Relaxed point defects in MgHgSeS (R3m)

Each is one defect in a periodic cell, named by the atoms that it adds and removes. Nearby atoms may have rearranged, and its site needn't be the most stable one. Unless it was free, the lattice is the bulk crystal's, which may come from another functional.

One interstitial Na atom (Hg16Mg16NaS16Se16), relaxed in r2SCAN+rVV10 with the lattice free:
65
Lattice="-8.3473 -4.8193 -6.8387 -0.0005 -9.671 6.8623 -8.3756 4.8351 6.8622" pbc="T T T"
Na -8.461 -4.9 -4.31
Hg -10.672 -6.177 -2.845
Se -8.255 -7.225 -2.574
Se -6.316 -3.662 -2.645
Se -10.371 -3.56 -2.574
Mg -8.331 -7.268 0.017
Mg -10.446 -3.604 0.017
Mg -6.277 -3.64 -0.042
Mg -2.067 -3.545 0.028
Mg -12.577 -0.005 0.006
Mg -8.371 0.001 0.001
Mg -4.09 -0.041 0.028
S -10.456 -8.468 0.595
S -12.548 -4.845 0.595
S -8.361 -4.843 0.632
S -4.167 -4.837 0.57
S -6.258 -1.214 0.57
S -8.355 -12.17 0.653
S -6.254 -8.49 0.654
S -14.703 -1.174 0.652
S -10.466 -1.195 0.654
S -2.014 -1.178 0.745
Hg -10.56 -8.409 3.131
Hg -12.549 -4.965 3.131
Hg -4.14 -4.969 3.093
Hg -6.36 -1.124 3.093
Hg -6.165 -8.411 3.205
Hg -8.355 -4.84 3.19
Hg -10.353 -1.157 3.205
Hg -8.27 -11.719 3.28
Hg -14.27 -1.326 3.28
Se -12.523 -9.715 4.282
Se -4.169 -9.715 4.292
Se -8.38 -9.402 4.304
Se -2.061 -6.051 4.257
Se -14.661 -6.011 4.282
Se -10.439 -6.043 4.27
Se -6.259 -6.02 4.273
Se -12.319 -2.58 4.304
Se -4.48 -2.602 4.293
Se -8.329 -2.434 4.273
Se -10.485 1.224 4.292
Se -6.258 1.217 4.257
Mg -2.078 -6.088 6.849
Mg -6.298 1.221 6.849
Mg -14.655 -6.078 6.868
Mg -10.462 -6.056 6.859
Mg -6.275 -6.06 6.862
Mg -4.249 -2.469 6.86
Mg -12.547 -2.438 6.863
Mg -8.373 -2.428 6.862
S -12.554 -7.264 7.492
S -8.369 -7.268 7.484
S -4.178 -7.278 7.467
S -6.305 -3.656 7.528
S -10.465 -3.638 7.484
S -8.378 -0.002 7.467
Hg -12.583 -7.28 10.047
Hg -8.386 -7.341 10.031
Hg -4.151 -7.309 10.011
Hg -10.536 -3.615 10.031
Hg -8.392 0.036 10.011
Hg -6.202 -3.597 10.088
Se -8.374 -4.851 10.9
Mg -8.444 -4.891 13.381
